Relaxed point defects in AsClZn2 (I-42d)

Each is one defect in a periodic cell, named by the atoms that it adds and removes. Nearby atoms may have rearranged, and its site needn't be the most stable one. Unless it was free, the lattice is the bulk crystal's, which may come from another functional.

Li in place of one Zn atom (As12Cl12LiZn23, charge -1), relaxed in r2SCAN+rVV10:
48
Lattice="2.7903 -8.3708 -5.8665 -2.7903 8.3708 -5.8665 11.161 0 0" pbc="T T T"
Zn 4.408 -1.436 -10.293
Zn 10.046 -1.317 -10.311
Li 1.857 1.38 -10.257
Zn 6.773 1.392 -10.275
As 0.116 2.579 -8.921
As 5.59 -2.799 -8.798
As 11.135 -2.773 -8.808
Cl 8.309 -0.001 -8.826
As 5.559 2.782 -8.806
Cl 2.895 -0.1 -8.67
Zn 4.159 -3.983 -7.354
Zn 6.997 -1.571 -7.369
Zn 9.778 1.769 -7.364
Zn 9.781 -3.985 -7.317
Zn 1.351 -1.625 -7.288
Zn 4.162 1.584 -7.327
Zn 1.199 3.871 -7.306
Zn 6.952 4.004 -7.348
Cl 5.682 -5.502 -5.985
Cl 11.094 -5.567 -5.854
As 2.757 -2.843 -5.852
As 8.388 -2.747 -5.884
As 2.77 2.817 -5.889
As 8.347 2.832 -5.857
Cl 5.567 5.596 -5.885
Cl 0.019 -0.004 -5.802
Cl 5.568 0.007 -5.845
Cl -0.025 5.576 -5.81
As 2.885 -8.165 -5.727
Zn 7.219 -4.137 -4.401
Zn 3.947 -1.466 -4.365
Zn 9.599 -1.375 -4.411
Zn 1.649 1.387 -4.403
Zn 7.183 1.384 -4.419
Zn 3.972 4.191 -4.419
Zn 9.58 4.209 -4.384
Zn 1.674 -4.294 -4.342
Cl 5.581 -2.783 -2.968
Cl 0.003 2.803 -2.983
Cl 5.581 2.772 -2.961
Cl 11.136 -2.81 -2.935
As 2.768 -0.042 -2.919
As 8.361 -0.013 -2.941
Zn 6.933 -1.203 -1.494
Zn 1.216 -1.07 -1.46
Zn 4.164 1.204 -1.491
Zn 9.793 1.062 -1.434
As 5.557 0.008 -0.017

Li in place of one Zn atom (As12Cl12LiZn23, charge +1), relaxed in r2SCAN+rVV10:
48
Lattice="2.7903 -8.3708 -5.8665 -2.7903 8.3708 -5.8665 11.161 0 0" pbc="T T T"
As -0.046 0.623 -11.234
Zn 6.544 1.426 -10.295
Zn 4.384 -1.45 -10.25
Li 2.462 1.383 -10.23
Zn 9.985 -1.151 -10.065
As -0.045 2.232 -9.29
As 5.65 -2.81 -8.829
As 11.073 -2.784 -8.814
Cl 8.209 0.03 -8.791
As 5.377 2.762 -8.756
Cl 2.911 -0.176 -8.566
Zn 1.74 3.368 -8.031
Zn 7.02 3.847 -7.464
Zn 9.58 -3.951 -7.42
Zn 4.196 -3.942 -7.381
Zn 9.846 1.419 -7.418
Zn 1.317 -1.696 -7.27
Zn 6.891 -1.552 -7.265
Zn 4.223 1.463 -7.118
Cl 5.728 -5.475 -6.071
As 8.505 2.745 -5.997
Cl 10.974 -5.556 -5.919
As 2.751 -2.891 -5.853
Cl 11.167 -0.046 -5.889
As 2.619 2.773 -5.935
Cl 5.639 5.612 -5.889
As 8.356 -2.712 -5.843
Cl 5.595 0.001 -5.766
Cl -0.176 5.825 -5.727
Zn 3.87 4.364 -4.7
Zn 1.501 -4.369 -4.518
Zn 9.455 4.302 -4.514
Zn 7.147 -4.122 -4.428
Zn 7.427 1.331 -4.415
Zn 1.412 1.46 -4.386
Zn 9.652 -1.587 -4.242
Zn 3.651 -1.581 -4.146
Cl 11.209 -3.029 -3.039
Cl 5.403 -2.906 -3.014
Cl 5.668 2.742 -3.039
As 2.585 0.087 -2.866
Cl -0.072 2.895 -2.929
As 8.588 -0.018 -2.832
Zn 4.298 1.272 -1.711
Zn 9.804 1.393 -1.371
Zn 7.163 -1.049 -1.276
Zn 1.717 -0.532 -0.772
As 5.452 -0.005 -0.069

Li in place of one Zn atom (As12Cl12LiZn23, atomic moments summing to 0.5 μB), relaxed in r2SCAN+rVV10:
48
Lattice="2.7903 -8.3708 -5.8665 -2.7903 8.3708 -5.8665 11.161 0 0" pbc="T T T"
As -0.04 0.434 -11.417
Zn 4.365 -1.444 -10.281
Li 2.113 1.373 -10.259
Zn 6.669 1.392 -10.273
Zn 10.012 -1.213 -10.148
As -0.021 2.397 -9.131
As 5.606 -2.803 -8.826
As 11.105 -2.776 -8.796
Cl 8.256 0.015 -8.773
As 5.487 2.767 -8.776
Cl 2.897 -0.131 -8.629
Zn 1.55 3.576 -7.789
Zn 4.182 -3.969 -7.368
Zn 9.656 -3.96 -7.373
Zn 9.833 1.573 -7.355
Zn 7.029 3.931 -7.431
Zn 1.35 -1.663 -7.273
Zn 6.936 -1.569 -7.326
Zn 4.224 1.511 -7.21
Cl 5.714 -5.498 -6.02
Cl 11.015 -5.55 -5.903
As 8.355 -2.727 -5.859
As 2.704 2.78 -5.907
As 8.435 2.792 -5.917
Cl 5.617 5.593 -5.889
As 2.771 -2.868 -5.844
Cl 0.015 -0.024 -5.84
Cl 5.566 -0.003 -5.799
Cl -0.122 5.732 -5.759
Zn 3.934 4.294 -4.574
Zn 1.552 -4.312 -4.437
Zn 7.195 -4.157 -4.42
Zn 1.509 1.43 -4.386
Zn 7.282 1.359 -4.429
Zn 9.524 4.278 -4.449
Zn 9.646 -1.495 -4.328
Zn 3.811 -1.516 -4.241
Cl 11.175 -2.911 -3.012
Cl 5.508 -2.84 -2.966
Cl -0.045 2.839 -2.96
Cl 5.617 2.772 -3.017
As 2.689 0.045 -2.886
As 8.452 -0.03 -2.912
Zn 4.271 1.247 -1.602
Zn 7.061 -1.155 -1.382
Zn 9.746 1.242 -1.415
Zn 1.523 -0.78 -1.018
As 5.519 -0.011 -0.036
